Relaxed crystal structures

Li2CoS2 (P-4m2), relaxed in r2SCAN:
{"group": "P-4m2", "cell": {"a": 3.859, "c": 5.505}, "sites": [["Co", "1a", 0, 0, 0], ["Li", "1c", 0.5, 0.5, 0.5], ["Li", "1d", 0, 0, 0.5], ["S", "2g", 0, 0.5, 0.2374]]}

K2CoO2 (Pnma), relaxed in r2SCAN:
{"group": "Pnma", "cell": {"a": 5.588, "b": 4.476, "c": 14.539}, "sites": [["K", "4c", 0.4215, 0.25, 0.8288], ["K", "4c", 0.7676, 0.25, 0.0205], ["Co", "4c", 0.1564, 0.25, 0.1747], ["O", "4c", -0.1491, 0.25, 0.2155], ["O", "4c", 0.3009, 0.25, 1.0674]]}

Na2CoO2 (Pnma), relaxed in r2SCAN:
{"group": "Pnma", "cell": {"a": 6.073, "b": 4.775, "c": 9.382}, "sites": [["Na", "4c", 0.4435, 0.25, 0.7724], ["Na", "4c", 0.8292, 0.25, 0.0613], ["Co", "4c", 0.295, 0.25, 0.1295], ["O", "4c", 0.0445, 0.25, 0.2673], ["O", "4c", 0.189, 0.25, 0.9568]]}

K2RhO2 (Immm), relaxed in r2SCAN:
{"group": "Immm", "cell": {"a": 8.655, "b": 5.987, "c": 3.152}, "sites": [["K", "4f", 0.1719, 0.5, 0], ["Rh", "2a", 0, 0, 0], ["O", "4h", 0, 0.2142, 0.5]]}

K2RhO2 (Immm), relaxed in HSE06:
{"group": "Immm", "cell": {"a": 8.773, "b": 6.04, "c": 3.135}, "sites": [["K", "4f", 0.1701, 0.5, 0], ["Rh", "2a", 0, 0, 0], ["O", "4h", 0, 0.2144, 0.5]]}

Li2CoSe2 (Ibam), relaxed in r2SCAN:
{"group": "Ibam", "cell": {"a": 6.429, "b": 10.305, "c": 6.16}, "sites": [["Li", "8g", 0, 0.2919, 0.25], ["Co", "4a", 0, 0, 0.25], ["Se", "8j", 0.2024, 0.1305, 0]]}

Li2CoSe2 (Pmma), relaxed in r2SCAN:
{"group": "Pmma", "cell": {"a": 5.915, "b": 11.361, "c": 6.021}, "sites": [["Co", "4g", 0, 0.1227, 0], ["Li", "4g", 0, 0.3752, 0], ["Li", "4h", 0, 0.3609, 0.5], ["Se", "2e", 0.25, 0, 0.2203], ["Se", "2f", 0.25, 0.5, 0.2614], ["Se", "4k", 0.25, 0.2395, 0.7682]]}

Li2CoTe2 (Pmma), relaxed in r2SCAN:
{"group": "Pmma", "cell": {"a": 6.373, "b": 12.057, "c": 6.539}, "sites": [["Co", "4g", 0, 0.1176, 0], ["Li", "4g", 0, 0.3683, 0], ["Li", "4h", 0, 0.361, 0.5], ["Te", "2e", 0.25, 0, 0.2294], ["Te", "2f", 0.25, 0.5, 0.2583], ["Te", "4k", 0.25, 0.2294, 0.7605]]}

Cs2CoO2 (C2/c), relaxed in r2SCAN:
{"group": "C2/c", "cell": {"a": 10.637, "b": 7.438, "c": 6.375, "beta": 106.23}, "sites": [["Cs", "8f", 0.8396, 0.3285, 0.7856], ["Co", "4e", 0, 0.13, 0.25], ["O", "4e", 0, 0.367, 0.25], ["O", "4a", 0, 0, 0]]}
